Relaxed structures: ZnAs2F12

Sheets with different numbers of (001) layers were taken from layered ZnAs2F12, stacked as in the bulk. Indices refer to the conventional cell of the ordered crystal (P-1). Each sheet stands free in vacuum, and its atoms and in-plane lattice relaxed.

ZnAs2F12 (P-1), relaxed in r2SCAN+D3(BJ) (our DFT code):
{"group": "P-1", "cell": {"a": 4.845, "b": 5.209, "c": 8.42, "alpha": 74.53, "beta": 89.73, "gamma": 62.35}, "sites": [["As", "2i", 0.2618, 0.5056, 0.7407], ["F", "2i", 0.0114, 0.7206, 0.8686], ["F", "2i", 0.0189, 0.275, 0.4254], ["F", "2i", 0.0802, 0.269, 0.8024], ["F", "2i", 0.437, 0.7276, 0.7131], ["F", "2i", 0.4718, 0.7345, 0.0663], ["F", "2i", 0.4871, 0.7367, 0.3567], ["Zn", "1a", 0, 0, 0]]}

A sheet of ZnAs2F12 (P-1), 1 layer, relaxed in HSE06+D3 (VASP):
15
Lattice="4.9502 0.0125 0 -2.4544 4.6278 0 0 0 19.9983" pbc="T T F"
F -0.815 2.37 6.553
F 0.659 4.332 7.042
F 1.455 2.019 7.579
As 0.072 2.968 7.859
F -1.358 3.891 8.423
F -0.562 1.65 8.915
F 0.851 3.592 9.376
Zn 0 0 9.999
F 1.645 1.048 10.622
F 3.057 2.99 11.083
F 3.854 0.75 11.576
As 2.423 1.673 12.14
F 1.041 2.621 12.42
F 1.837 0.308 12.956
F 3.311 2.271 13.445

A sheet of ZnAs2F12 (P-1), 1 layer, relaxed in rVV10 (our DFT code):
15
Lattice="4.9029 0.011 0 -2.4325 4.668 0 0 0 19.9983" pbc="T T F"
F -0.785 2.36 6.493
F 0.721 4.351 7.049
F 1.481 1.979 7.64
As 0.071 2.967 7.858
F -1.416 3.938 8.355
F -0.655 1.632 8.92
F 0.796 3.605 9.457
Zn 0 0 9.999
F 1.674 1.074 10.541
F 3.125 3.047 11.078
F 3.886 0.741 11.643
As 2.399 1.712 12.141
F 0.99 2.7 12.358
F 1.749 0.328 12.95
F 3.255 2.319 13.505

A sheet of ZnAs2F12 (P-1), 1 layer, relaxed in r2SCAN+D3(BJ) (our DFT code):
15
Lattice="4.845 0.0078 0 -2.4066 4.6048 0 0 0 19.9983" pbc="T T F"
F -0.771 2.338 6.574
F 0.697 4.286 7.112
F 1.451 1.971 7.678
As 0.07 2.93 7.905
F -1.376 3.87 8.408
F -0.617 1.62 8.94
F 0.795 3.554 9.453
Zn 0 0 9.999
F 1.643 1.059 10.546
F 3.055 2.993 11.058
F 3.814 0.742 11.59
As 2.368 1.683 12.093
F 0.987 2.642 12.32
F 1.741 0.327 12.887
F 3.21 2.275 13.424

A sheet of ZnAs2F12 (P-1), 2 layers, relaxed in HSE06+D3 (VASP):
30
Lattice="4.9497 0.0104 0 -2.4563 4.6323 0 0 0 28.133" pbc="T T F"
F -0.834 2.397 6.455
F 0.638 4.36 6.945
F 1.435 2.048 7.481
As 0.052 2.995 7.761
F -1.379 3.918 8.324
F -0.582 1.679 8.817
F 0.83 3.62 9.279
Zn 4.93 0.037 9.898
F 1.632 1.07 10.506
F 3.037 3.017 10.979
F 3.835 0.778 11.476
As 2.398 1.698 12.028
F 1.01 2.64 12.295
F 1.81 0.329 12.836
F 3.274 2.299 13.339
F 1.736 4.467 14.794
F 0.707 1.794 15.297
F -0.95 4.115 15.838
As 0.118 0.425 16.105
F 3.631 1.355 16.657
F 1.973 3.749 17.154
F 0.884 1.053 17.627
Zn 2.537 2.096 18.235
F -0.77 3.136 18.854
F 3.099 0.445 19.316
F 1.439 2.838 19.809
As 0.009 3.76 20.372
F 1.082 0.075 20.652
F -0.578 2.395 21.188
F 0.895 4.359 21.678

A sheet of ZnAs2F12 (P-1), 2 layers, relaxed in rVV10 (our DFT code):
30
Lattice="4.896 0.0058 0 -2.4339 4.6694 0 0 0 28.133" pbc="T T F"
F -0.795 2.371 6.46
F 0.715 4.36 7.015
F 1.47 1.987 7.606
As 0.062 2.977 7.824
F -1.422 3.951 8.322
F -0.664 1.644 8.889
F 0.789 3.615 9.424
Zn -0.001 0.015 9.968
F 1.674 1.089 10.504
F 3.121 3.062 11.052
F 3.883 0.754 11.614
As 2.394 1.723 12.108
F 0.982 2.707 12.324
F 1.744 0.331 12.906
F 3.249 2.33 13.476
F 1.701 4.482 14.657
F 0.743 1.806 15.227
F -0.928 4.099 15.809
As 0.094 0.413 16.025
F 3.5 1.388 16.519
F 1.828 3.75 17.081
F 0.814 1.048 17.629
Zn 2.489 2.122 18.165
F -0.736 3.192 18.709
F 3.152 0.493 19.244
F 1.476 2.855 19.811
As -0.009 3.829 20.309
F 1.018 0.15 20.527
F -0.661 2.447 21.118
F 0.848 4.435 21.673

A sheet of ZnAs2F12 (P-1), 2 layers, relaxed in r2SCAN+D3(BJ) (our DFT code):
30
Lattice="4.8461 0.0028 0 -2.4119 4.6098 0 0 0 28.133" pbc="T T F"
F -0.784 2.35 6.621
F 0.685 4.298 7.16
F 1.439 1.982 7.723
As 0.058 2.941 7.952
F -1.387 3.881 8.456
F -0.627 1.63 8.987
F 0.785 3.563 9.5
Zn 4.839 0.013 10.045
F 1.641 1.067 10.579
F 3.048 3.002 11.103
F 3.809 0.752 11.634
As 2.359 1.689 12.13
F 0.975 2.643 12.353
F 1.733 0.325 12.913
F 3.196 2.282 13.465
F 1.699 4.438 14.668
F 0.728 1.782 15.22
F -0.926 4.074 15.78
As 0.102 0.419 16.003
F 3.498 1.358 16.499
F 1.848 3.718 17.03
F 0.819 1.041 17.554
Zn 2.468 2.097 18.088
F -0.736 3.154 18.633
F 3.088 0.477 19.146
F 1.436 2.836 19.677
As -0.01 3.776 20.181
F 1.022 0.126 20.41
F -0.636 2.42 20.973
F 0.833 4.367 21.512
